Relaxed structures: R-3m Ba3V2O8(0001) on Pnma LaYO3(110)

2 cells of Ba3V2O8(0001) on 1 of LaYO3(110), with [1-210] along [001]; the film is strained by +4.8% and +2.0% in the plane and −1.9% along its normal. The learned potential PET-MAD placed the film on the substrate, for up to three pairs of terminations. DFT then relaxed up to 6 Å on each side of the interface, with the rest of the substrate held and the rest of the film rigid, and the same atoms of each slab alone.

The strained slab of R-3m Ba3V2O8(0001) alone (18 Ba, 48 O and 12 V atoms), relaxed in r2SCAN+rVV10:
78
Lattice="5.8676 0 0 0 10.437 0 0 0 33.6" pbc="T T F"
Ba 5.825 3.163 7.302
Ba 2.887 8.427 7.301
O 4.612 0.723 7.628
O 1.734 5.979 7.613
O 1.497 0.244 7.841
O 2.63 3.318 7.806
O 5.576 8.531 7.814
O 4.472 5.416 7.862
V 2.892 4.937 8.324
V 5.808 10.154 8.329
O 5.748 3.11 9.721
O 2.804 8.343 9.719
Ba 2.997 1.41 9.797
Ba 0.095 6.621 9.789
O 2.681 5.049 10.012
O 5.626 10.268 10.018
V 5.814 3.152 11.422
V 2.881 8.371 11.422
O 1.372 2.365 11.969
O 4.385 2.374 11.97
O 5.819 4.782 11.956
O 1.451 7.592 11.97
O 4.306 7.584 11.969
O 2.885 10.001 11.956
Ba 2.881 4.878 12.557
Ba 5.815 10.097 12.557
Ba 2.882 1.441 14.103
Ba 5.815 6.66 14.103
O 5.815 1.536 14.705
O 4.389 3.948 14.688
O 1.375 3.951 14.689
O 2.881 6.754 14.705
O 1.455 9.167 14.688
O 4.309 9.17 14.689
V 5.816 3.166 15.257
V 2.882 8.384 15.257
O 2.88 1.38 16.66
O 5.814 6.598 16.66
Ba 2.88 4.899 16.806
Ba 5.814 10.118 16.806
O 5.816 3.203 16.955
O 2.882 8.422 16.955
V 2.881 1.414 18.359
V 5.814 6.632 18.359
O 1.451 0.634 18.926
O 4.306 0.625 18.925
O 2.885 3.043 18.912
O 1.372 5.844 18.925
O 4.385 5.853 18.926
O 5.819 8.261 18.912
Ba 5.815 3.139 19.513
Ba 2.881 8.357 19.513
Ba 2.882 4.92 21.06
Ba 5.815 10.139 21.06
O 1.455 2.209 21.644
O 4.309 2.212 21.646
O 1.375 7.43 21.646
O 4.389 7.427 21.644
O 5.815 5.015 21.661
O 2.881 10.233 21.661
V 2.882 1.426 22.191
V 5.816 6.644 22.191
O 2.875 4.666 23.58
O 5.808 9.884 23.58
Ba 5.813 3.256 23.83
Ba 2.88 8.475 23.83
O 2.884 1.397 23.895
O 5.817 6.615 23.895
V 2.877 4.893 25.274
V 5.811 10.112 25.274
O 5.867 1.333 25.703
O 2.933 6.552 25.703
O 4.253 4.113 25.916
O 1.435 4.225 25.907
O 1.319 9.331 25.916
O 4.369 9.444 25.907
Ba 2.897 1.348 26.303
Ba 5.831 6.567 26.303
